Relaxed structures: I4/mmm TiH2(101) on P4/mcc NbTe4(100)

16 cells of TiH2(101) on 3 of NbTe4(100), with [010] along [010]; the film is strained by +2.5% and −1.5% in the plane and −0.5% along its normal. The learned potential PET-MAD placed the film on the substrate, for up to three pairs of terminations. DFT then relaxed up to 6 Å on each side of the interface, with the rest of the substrate held and the rest of the film rigid, and the same atoms of each slab alone.

The interface (128 H, 12 Nb, 48 Te and 64 Ti atoms), relaxed in r2SCAN+rVV10:
252
Lattice="6.5496 0 0 0 20.6835 0 0 0 35.84" pbc="T T F"
Te 0.634 3.455 7.071
Te 5.909 6.892 7.071
Te 0.634 10.349 7.071
Te 5.909 13.787 7.071
Te 0.634 17.244 7.071
Te 5.909 20.681 7.071
Te 2.062 -0.001 8.154
Te 4.484 3.453 8.153
Te 2.062 6.894 8.154
Te 4.484 10.348 8.153
Te 2.062 13.788 8.154
Te 4.484 17.242 8.153
Nb 6.549 1.731 9.282
Nb 6.548 5.178 9.284
Nb 6.549 8.625 9.282
Nb 6.548 12.073 9.284
Nb 6.549 15.52 9.282
Nb 6.548 18.967 9.284
Te 2.148 3.452 10.146
Te 2.148 10.346 10.146
Te 2.148 17.241 10.146
Te 4.402 0.003 10.15
Te 4.402 6.898 10.15
Te 4.402 13.792 10.15
Te 1.03 0.003 11.391
Te 5.516 3.447 11.39
Te 1.03 6.897 11.391
Te 5.516 10.341 11.39
Te 1.03 13.792 11.391
Te 5.516 17.236 11.39
Te 5.595 6.893 13.44
Te 0.943 10.284 13.452
Te 5.638 20.618 13.549
Te 0.855 3.387 13.631
Te 5.702 13.797 13.648
Te 0.919 17.221 13.558
Te 2.204 6.941 14.659
Te 4.326 10.252 14.669
Te 4.391 17.24 14.771
Te 2.18 20.594 14.762
Te 1.98 13.747 14.915
Te 4.637 3.406 14.954
Nb 0.041 5.418 15.582
Nb 6.532 8.591 15.618
Nb 6.517 11.768 15.599
Nb 0.04 1.43 15.745
Nb 6.545 18.911 15.722
Nb 6.533 15.708 15.773
Te 1.972 3.441 16.597
Te 4.387 6.879 16.65
Te 4.574 13.709 16.645
Te 2.12 10.291 16.692
Te 2.171 17.253 16.688
Te 4.384 20.59 16.679
Te 0.753 6.919 17.789
Te 5.752 10.268 17.77
Te 5.67 17.232 18.035
Te 0.795 20.477 18.012
Te 1.06 14.109 18.211
Te 5.67 3.108 18.522
H 2.555 18.665 19.724
H 4.098 0.618 19.767
H 4.124 5.765 19.811
H 2.552 8.37 19.809
H 4.03 16.016 19.805
H 2.499 3.187 19.852
H 5.749 8.338 19.874
H 0.927 10.945 19.893
H 4.058 10.971 19.907
H 5.637 13.438 19.933
H 0.969 16.14 19.928
H 0.927 5.706 20.001
H 2.61 13.432 20.047
H 5.73 18.768 20.001
H 0.876 0.703 20.232
Ti 5.79 15.269 20.381
Ti 0.863 17.883 20.445
Ti 0.883 7.508 20.478
Ti 5.776 10.107 20.494
Ti 2.487 15.223 20.538
Ti 4.127 17.825 20.459
Ti 2.504 20.438 20.468
Ti 5.766 20.495 20.518
Ti 4.103 2.318 20.624
Ti 0.876 2.452 20.644
Ti 5.79 4.961 20.55
Ti 4.146 7.505 20.59
Ti 2.484 10.087 20.622
Ti 0.832 12.688 20.555
Ti 2.52 4.934 20.653
Ti 4.141 12.652 20.731
H 0.843 9.288 21.141
H 5.781 17.04 21.105
H 2.492 17.061 21.12
H 4.126 19.641 21.11
H 0.864 19.653 21.126
H 2.484 1.542 21.18
H 5.762 1.527 21.189
H 5.777 3.24 21.209
H 0.909 4.216 21.213
H 4.124 4.151 21.182
H 2.502 6.738 21.173
H 5.796 6.732 21.164
H 4.149 9.305 21.162
H 2.463 11.873 21.225
H 5.796 11.864 21.197
H 0.82 14.479 21.184
H 4.168 14.492 21.174
H 0.853 7.605 22.43
H 4.147 7.614 22.45
H 5.782 10.186 22.45
H 2.488 15.369 22.432
H 5.781 15.37 22.353
H 0.851 17.94 22.367
H 4.146 17.94 22.377
H 2.475 20.523 22.398
H 5.784 20.512 22.428
H 0.848 2.438 22.503
H 4.147 2.439 22.493
H 2.498 5.039 22.497
H 5.782 5.023 22.456
H 2.485 10.189 22.479
H 0.85 12.789 22.462
H 4.14 12.792 22.549
Ti 2.499 1.61 23.103
Ti 5.771 1.577 23.14
Ti 0.865 4.223 23.15
Ti 4.135 4.234 23.134
Ti 2.493 6.834 23.101
Ti 5.779 6.802 23.099
Ti 0.85 9.375 23.095
Ti 4.142 9.4 23.094
Ti 2.487 11.979 23.128
Ti 5.779 11.954 23.125
Ti 0.849 14.575 23.089
Ti 4.143 14.597 23.091
Ti 5.777 17.135 23.058
Ti 2.494 17.152 23.057
Ti 0.854 19.695 23.087
Ti 4.129 19.715 23.059
H 0.868 0.816 23.707
H 4.124 0.821 23.713
H 2.502 3.423 23.723
H 5.771 3.414 23.709
H 0.865 6.03 23.709
H 4.134 6.035 23.717
H 2.5 8.618 23.716
H 5.767 8.598 23.707
H 0.862 11.176 23.713
H 4.131 11.187 23.725
H 2.497 13.795 23.712
H 5.77 13.783 23.704
H 0.861 16.372 23.695
H 4.135 16.385 23.698
H 2.499 18.941 23.697
H 5.762 18.93 23.698
H 2.499 1.8 24.995
H 5.774 1.8 24.995
H 0.861 4.386 24.995
H 4.136 4.386 24.995
H 2.499 6.971 24.995
H 5.774 6.971 24.995
H 0.861 9.557 24.995
H 4.136 9.557 24.995
H 2.499 12.142 24.995
H 5.774 12.142 24.995
H 0.861 14.728 24.995
H 4.136 14.728 24.995
H 2.499 17.313 24.995
H 5.774 17.313 24.995
H 0.861 19.898 24.995
H 4.136 19.898 24.995
Ti 0.859 1.009 25.602
Ti 4.134 1.009 25.602
Ti 2.497 3.594 25.602
Ti 5.771 3.594 25.602
Ti 0.859 6.179 25.602
Ti 4.134 6.179 25.602
Ti 2.497 8.765 25.602
Ti 5.771 8.765 25.602
Ti 0.859 11.35 25.602
Ti 4.134 11.35 25.602
Ti 2.497 13.936 25.602
Ti 5.771 13.936 25.602
Ti 0.859 16.521 25.602
Ti 4.134 16.521 25.602
Ti 2.497 19.107 25.602
Ti 5.771 19.107 25.602
H 2.498 0.212 26.249
H 5.773 0.212 26.249
H 0.861 2.797 26.249
H 4.136 2.797 26.249
H 2.498 5.383 26.249
H 5.773 5.383 26.249
H 0.861 7.968 26.249
H 4.136 7.968 26.249
H 2.498 10.554 26.249
H 5.773 10.554 26.249
H 0.861 13.139 26.249
H 4.136 13.139 26.249
H 2.498 15.725 26.249
H 5.773 15.725 26.249
H 0.861 18.31 26.249
H 4.136 18.31 26.249
H 0.861 1.075 27.509
H 4.136 1.075 27.509
H 2.498 3.66 27.509
H 5.773 3.66 27.509
H 0.861 6.245 27.509
H 4.136 6.245 27.509
H 2.498 8.831 27.509
H 5.773 8.831 27.509
H 0.861 11.416 27.509
H 4.136 11.416 27.509
H 2.498 14.002 27.509
H 5.773 14.002 27.509
H 0.861 16.587 27.509
H 4.136 16.587 27.509
H 2.498 19.173 27.509
H 5.773 19.173 27.509
Ti 2.501 0.283 28.09
Ti 5.775 0.283 28.09
Ti 0.863 2.869 28.09
Ti 4.138 2.869 28.09
Ti 2.501 5.454 28.09
Ti 5.775 5.454 28.09
Ti 0.863 8.04 28.09
Ti 4.138 8.04 28.09
Ti 2.501 10.625 28.09
Ti 5.775 10.625 28.09
Ti 0.863 13.21 28.09
Ti 4.138 13.21 28.09
Ti 2.501 15.796 28.09
Ti 5.775 15.796 28.09
Ti 0.863 18.381 28.09
Ti 4.138 18.381 28.09
H 2.499 2.036 28.875
H 5.774 2.036 28.875
H 0.862 4.622 28.875
H 4.137 4.622 28.875
H 2.499 7.207 28.875
H 5.774 7.207 28.875
H 0.862 9.793 28.875
H 4.137 9.793 28.875
H 2.499 12.378 28.875
H 5.774 12.378 28.875
H 0.862 14.964 28.875
H 4.137 14.964 28.875
H 2.499 17.549 28.875
H 5.774 17.549 28.875
H 0.862 20.134 28.875
H 4.137 20.134 28.875

The strained slab of I4/mmm TiH2(101) alone (128 H and 64 Ti atoms), relaxed in r2SCAN+rVV10:
192
Lattice="6.5496 0 0 0 20.6835 0 0 0 22.4" pbc="T T F"
H 0.858 0.482 6.581
H 4.133 0.482 6.581
H 2.495 3.067 6.581
H 5.77 3.067 6.581
H 0.858 5.653 6.581
H 4.132 5.653 6.581
H 2.495 8.238 6.581
H 5.77 8.238 6.581
H 0.858 10.823 6.581
H 4.132 10.823 6.581
H 2.495 13.409 6.581
H 5.77 13.409 6.581
H 0.858 15.994 6.581
H 4.133 15.994 6.581
H 2.496 18.58 6.581
H 5.77 18.58 6.581
Ti 0.858 2.232 7.42
Ti 4.133 2.232 7.42
Ti 2.495 4.817 7.42
Ti 5.77 4.817 7.42
Ti 0.858 7.403 7.42
Ti 4.132 7.403 7.42
Ti 2.495 9.988 7.42
Ti 5.77 9.988 7.42
Ti 0.858 12.574 7.42
Ti 4.133 12.573 7.42
Ti 2.495 15.159 7.42
Ti 5.77 15.159 7.42
Ti 0.858 17.744 7.42
Ti 4.133 17.744 7.42
Ti 2.496 20.33 7.42
Ti 5.771 20.33 7.42
H 2.496 1.442 7.99
H 5.771 1.442 7.99
H 0.858 4.028 7.99
H 4.133 4.028 7.99
H 2.495 6.613 7.99
H 5.77 6.613 7.99
H 0.858 9.199 7.99
H 4.133 9.199 7.99
H 2.496 11.784 7.99
H 5.771 11.784 7.99
H 0.859 14.37 7.99
H 4.133 14.37 7.99
H 2.496 16.955 7.99
H 5.771 16.955 7.99
H 0.859 19.54 7.99
H 4.134 19.54 7.99
H 0.862 2.338 9.283
H 4.137 2.338 9.283
H 2.499 4.924 9.282
H 5.774 4.924 9.282
H 0.862 7.509 9.282
H 4.136 7.509 9.282
H 2.499 10.095 9.282
H 5.774 10.095 9.282
H 0.862 12.68 9.282
H 4.137 12.68 9.282
H 2.499 15.265 9.282
H 5.774 15.265 9.282
H 0.862 17.851 9.283
H 4.137 17.851 9.283
H 2.499 20.436 9.283
H 5.774 20.436 9.283
Ti 2.5 1.542 9.944
Ti 5.775 1.542 9.944
Ti 0.863 4.128 9.944
Ti 4.138 4.128 9.944
Ti 2.5 6.713 9.944
Ti 5.775 6.713 9.944
Ti 0.863 9.299 9.944
Ti 4.138 9.299 9.944
Ti 2.5 11.884 9.944
Ti 5.775 11.884 9.944
Ti 0.863 14.469 9.944
Ti 4.138 14.469 9.944
Ti 2.5 17.055 9.944
Ti 5.775 17.055 9.944
Ti 0.863 19.64 9.944
Ti 4.138 19.64 9.944
H 0.863 0.753 10.556
H 4.138 0.753 10.556
H 2.501 3.339 10.556
H 5.776 3.339 10.556
H 0.863 5.924 10.556
H 4.138 5.924 10.556
H 2.501 8.509 10.556
H 5.775 8.509 10.556
H 0.863 11.095 10.556
H 4.138 11.095 10.556
H 2.501 13.68 10.556
H 5.776 13.68 10.556
H 0.863 16.266 10.556
H 4.138 16.266 10.556
H 2.501 18.851 10.556
H 5.776 18.851 10.556
H 2.506 1.693 11.839
H 5.781 1.693 11.839
H 0.869 4.279 11.839
H 4.144 4.279 11.839
H 2.506 6.864 11.839
H 5.781 6.864 11.839
H 0.869 9.449 11.839
H 4.144 9.449 11.839
H 2.506 12.035 11.839
H 5.781 12.035 11.839
H 0.869 14.62 11.839
H 4.144 14.62 11.839
H 2.506 17.206 11.839
H 5.781 17.206 11.839
H 0.869 19.791 11.839
H 4.144 19.791 11.839
Ti 0.867 0.901 12.446
Ti 4.142 0.901 12.446
Ti 2.504 3.487 12.446
Ti 5.779 3.487 12.446
Ti 0.867 6.072 12.446
Ti 4.142 6.072 12.446
Ti 2.504 8.658 12.446
Ti 5.779 8.658 12.446
Ti 0.867 11.243 12.446
Ti 4.142 11.243 12.446
Ti 2.504 13.829 12.446
Ti 5.779 13.829 12.446
Ti 0.867 16.414 12.446
Ti 4.142 16.414 12.446
Ti 2.504 18.999 12.446
Ti 5.779 18.999 12.446
H 2.506 0.105 13.093
H 5.781 0.105 13.093
H 0.869 2.69 13.093
H 4.144 2.69 13.093
H 2.506 5.276 13.093
H 5.781 5.276 13.093
H 0.869 7.861 13.093
H 4.144 7.861 13.093
H 2.506 10.447 13.093
H 5.781 10.447 13.093
H 0.869 13.032 13.093
H 4.144 13.032 13.093
H 2.506 15.617 13.093
H 5.781 15.617 13.093
H 0.869 18.203 13.093
H 4.144 18.203 13.093
H 0.868 0.967 14.354
H 4.143 0.967 14.354
H 2.506 3.553 14.354
H 5.781 3.553 14.354
H 0.868 6.138 14.354
H 4.143 6.138 14.354
H 2.506 8.724 14.354
H 5.781 8.724 14.354
H 0.868 11.309 14.354
H 4.143 11.309 14.354
H 2.506 13.895 14.354
H 5.781 13.895 14.354
H 0.868 16.48 14.354
H 4.143 16.48 14.354
H 2.506 19.065 14.354
H 5.781 19.065 14.354
Ti 2.508 0.176 14.935
Ti 5.783 0.176 14.935
Ti 0.871 2.761 14.935
Ti 4.146 2.761 14.935
Ti 2.508 5.347 14.935
Ti 5.783 5.347 14.935
Ti 0.871 7.932 14.935
Ti 4.146 7.932 14.935
Ti 2.508 10.518 14.935
Ti 5.783 10.518 14.935
Ti 0.871 13.103 14.935
Ti 4.146 13.103 14.935
Ti 2.508 15.688 14.935
Ti 5.783 15.688 14.935
Ti 0.871 18.274 14.935
Ti 4.146 18.274 14.935
H 2.507 1.929 15.719
H 5.782 1.929 15.719
H 0.87 4.514 15.719
H 4.144 4.514 15.719
H 2.507 7.1 15.719
H 5.782 7.1 15.719
H 0.87 9.685 15.719
H 4.144 9.685 15.719
H 2.507 12.271 15.719
H 5.782 12.271 15.719
H 0.87 14.856 15.719
H 4.144 14.856 15.719
H 2.507 17.442 15.719
H 5.782 17.442 15.719
H 0.87 20.027 15.719
H 4.144 20.027 15.719
